Relaxed surfaces of MnCo2Ga8 (Cmmm)

Miller indices refer to the conventional cell with roughly a = 8.1 Å, b = 10.7 Å, c = 4.1 Å. A slab's termination, or an adsorbate's site, needn't be the most stable one. Unless it was free, the lattice is the bulk crystal's, which may come from another functional.

A (100) slab (12 Co, 48 Ga and 6 Mn atoms), relaxed in r2SCAN:
66
Lattice="4.1547 0 0 0 20.989 0 0 0 26.3079" pbc="T T F"
Ga 0 4.015 7.348
Ga 0 14.51 7.348
Ga 0 6.509 7.374
Ga 0 17.004 7.374
Ga 2.077 1.465 8.704
Ga 2.077 9.083 8.712
Ga 2.077 11.959 8.704
Ga 2.077 19.578 8.712
Mn 0 0.026 8.987
Mn 0 10.521 8.987
Co 0 2.568 9.088
Co 0 7.979 9.098
Co 0 13.062 9.088
Co 0 18.473 9.098
Ga 2.077 4.014 9.2
Ga 2.077 6.535 9.182
Ga 2.077 14.509 9.2
Ga 2.077 17.029 9.182
Ga 0 3.95 10.993
Ga 0 6.608 11
Ga 0 14.444 10.993
Ga 0 17.102 11
Ga 0 1.323 11.214
Ga 0 9.233 11.216
Ga 0 11.817 11.214
Ga 0 19.728 11.216
Ga 2.077 1.277 13.14
Ga 2.077 3.878 13.137
Ga 2.077 11.771 13.14
Ga 2.077 14.373 13.137
Co 0 2.705 13.157
Mn 0 5.281 13.154
Ga 2.077 6.684 13.171
Co 0 7.858 13.151
Ga 2.077 9.285 13.168
Co 0 13.199 13.157
Mn 0 15.776 13.154
Ga 2.077 17.178 13.171
Co 0 18.352 13.151
Ga 2.077 19.78 13.168
Ga 0 1.329 15.092
Ga 0 9.239 15.094
Ga 0 11.823 15.092
Ga 0 19.734 15.094
Ga 0 3.955 15.308
Ga 0 6.612 15.315
Ga 0 14.449 15.308
Ga 0 17.107 15.315
Ga 2.077 4.027 17.125
Ga 2.077 6.548 17.108
Ga 2.077 14.522 17.125
Ga 2.077 17.042 17.108
Co 0 2.584 17.209
Co 0 7.994 17.219
Co 0 13.078 17.209
Co 0 18.489 17.219
Mn 0 0.041 17.321
Mn 0 10.536 17.321
Ga 2.077 1.479 17.596
Ga 2.077 9.097 17.603
Ga 2.077 11.973 17.596
Ga 2.077 19.592 17.603
Ga 0 4.053 18.934
Ga 0 14.547 18.934
Ga 0 6.547 18.96
Ga 0 17.041 18.96

A (310) slab (16 Co, 64 Ga and 8 Mn atoms), relaxed in r2SCAN:
88
Lattice="8.3094 0 0 0 16.2519 0 0 0 24.2167" pbc="T T F"
Ga 6.233 15.217 7.275
Ga 2.078 15.254 7.27
Ga 2.078 12.793 7.581
Co 0.004 13.986 7.606
Co 4.153 13.986 7.606
Ga 4.939 7.232 7.719
Ga 7.527 7.232 7.719
Ga 6.233 12.756 7.686
Ga 4.204 4.807 7.956
Ga 8.262 4.807 7.956
Mn 4.166 0.148 8.119
Mn 8.301 0.148 8.119
Ga 2.078 1.605 8.13
Ga 6.233 1.629 8.117
Ga 0.763 9.203 8.247
Ga 3.394 9.203 8.247
Ga 0.033 11.817 8.779
Ga 4.124 11.817 8.779
Co 4.158 2.592 8.901
Co 8.308 2.592 8.901
Ga 2.078 3.834 9.303
Ga 6.233 3.744 9.495
Ga 2.078 6.346 9.656
Ga 0.031 14.491 9.888
Ga 4.126 14.491 9.888
Ga 6.233 6.225 9.958
Co 0.007 7.617 10.154
Co 4.15 7.617 10.154
Ga 6.233 8.781 10.214
Ga 4.191 0.765 10.601
Ga 8.275 0.765 10.601
Ga 2.078 8.744 10.604
Mn 4.165 10.123 10.664
Mn 8.301 10.123 10.664
Ga 6.233 11.573 10.732
Ga 2.078 11.531 10.981
Ga 0.141 3.297 11.138
Ga 4.016 3.297 11.138
Co 4.161 12.632 11.323
Co 8.305 12.632 11.323
Ga 0.043 5.842 11.699
Ga 4.114 5.842 11.699
Ga 2.078 14.024 11.788
Ga 6.233 13.984 11.794
Ga 2.078 0.207 12.399
Ga 6.233 0.167 12.405
Ga 4.198 8.348 12.494
Ga 8.269 8.348 12.494
Co 0.007 1.559 12.869
Co 4.15 1.559 12.869
Ga 4.296 10.894 13.055
Ga 8.171 10.894 13.055
Ga 6.233 2.659 13.211
Ga 2.078 2.618 13.461
Mn 0.011 4.067 13.529
Mn 4.146 4.067 13.529
Ga 6.233 5.446 13.59
Ga 0.037 13.426 13.591
Ga 4.12 13.426 13.591
Ga 2.078 5.41 13.979
Co 4.161 6.574 14.039
Co 8.305 6.574 14.039
Ga 2.078 7.965 14.235
Ga 4.185 15.952 14.305
Ga 8.281 15.952 14.305
Ga 6.233 7.845 14.536
Ga 2.078 10.446 14.698
Ga 6.233 10.357 14.89
Co 0.004 11.598 15.291
Co 4.153 11.598 15.291
Ga 4.188 2.374 15.415
Ga 8.279 2.374 15.415
Ga 4.918 4.987 15.946
Ga 7.549 4.987 15.946
Ga 2.078 12.562 16.076
Ga 6.233 12.586 16.062
Mn 0.011 14.042 16.073
Mn 4.146 14.042 16.073
Ga 0.049 9.383 16.237
Ga 4.108 9.383 16.237
Ga 2.078 1.435 16.507
Ga 0.785 6.958 16.474
Ga 3.372 6.958 16.474
Co 4.158 0.205 16.586
Co 8.308 0.205 16.586
Ga 6.233 1.397 16.612
Ga 2.078 15.226 16.917
Ga 6.233 15.188 16.922

A (001) slab (12 Co, 48 Ga and 6 Mn atoms), relaxed in r2SCAN with the first 22 atoms held:
66
Lattice="6.6581 0 0 3.3972 12.874 0 0 0 24.6667" pbc="T T F"
Ga 5.55 0.832 11.295
Ga 3.492 2.45 11.295
Ga 1.536 3.987 11.295
Ga 6.136 5.605 11.295
Ga 3.919 7.269 11.295
Ga 8.519 8.887 11.295
Ga 6.563 10.424 11.295
Ga 4.505 12.042 11.295
Mn 0 0 13.372
Ga 2.358 0.902 13.372
Co 4.631 1.58 13.372
Ga 6.951 2.499 13.372
Ga 4.734 3.938 13.372
Co 7.055 4.857 13.372
Ga 2.669 5.535 13.372
Mn 5.028 6.437 13.372
Ga 7.386 7.339 13.372
Co 3 8.017 13.372
Ga 5.321 8.936 13.372
Ga 3.104 10.375 13.372
Co 5.425 11.294 13.372
Ga 7.697 11.972 13.372
Ga 5.459 0.687 6.983
Ga 6.227 5.75 6.983
Ga 3.828 7.124 6.983
Ga 4.597 12.187 6.983
Ga 3.446 2.351 7.267
Ga 1.581 4.086 7.267
Ga 8.474 8.788 7.267
Ga 6.609 10.523 7.267
Mn 0 0 9.186
Co 4.638 1.587 9.241
Ga 6.935 2.487 9.157
Ga 4.751 3.95 9.157
Co 7.047 4.85 9.241
Mn 5.028 6.437 9.186
Co 3.008 8.024 9.241
Ga 5.305 8.924 9.157
Ga 3.12 10.387 9.157
Co 5.417 11.287 9.241
Ga 2.343 0.885 9.255
Ga 2.684 5.552 9.255
Ga 7.371 7.322 9.255
Ga 7.712 11.989 9.255
Ga 5.592 0.827 15.441
Ga 6.094 5.61 15.441
Ga 3.961 7.264 15.441
Ga 4.464 12.047 15.441
Ga 3.508 2.439 15.489
Ga 1.519 3.998 15.489
Ga 8.536 8.876 15.489
Ga 6.547 10.435 15.489
Co 4.669 1.545 17.404
Co 7.016 4.892 17.404
Co 3.039 7.982 17.404
Co 5.386 11.329 17.404
Mn 0 0 17.684
Ga 2.415 0.909 17.698
Ga 6.942 2.554 17.691
Ga 4.743 3.883 17.691
Ga 2.613 5.528 17.698
Mn 5.028 6.437 17.684
Ga 7.442 7.346 17.698
Ga 5.312 8.991 17.691
Ga 3.113 10.32 17.691
Ga 7.641 11.965 17.698

A (110) slab (4 Co, 16 Ga and 2 Mn atoms), relaxed in r2SCAN:
22
Lattice="4.1547 0 0 0 6.6581 0 0 0 25.7153" pbc="T T F"
Ga 0 5.013 6.97
Ga 2.077 1.492 7.483
Co 0 0.4 8.126
Ga 0 2.797 8.442
Ga 2.077 6.043 8.828
Mn 0 5.01 9.671
Ga 2.077 3.835 10.389
Ga 0 0.76 10.505
Co 0 3.003 11.205
Ga 2.077 1.865 12.088
Ga 0 5.335 12.159
Ga 0 3.09 13.556
Ga 2.077 6.56 13.627
Co 0 5.422 14.51
Ga 0 1.007 15.21
Ga 2.077 4.59 15.325
Mn 0 3.415 16.045
Ga 2.077 2.383 16.887
Ga 0 5.628 17.273
Co 0 1.367 17.589
Ga 2.077 0.275 18.232
Ga 0 3.413 18.745
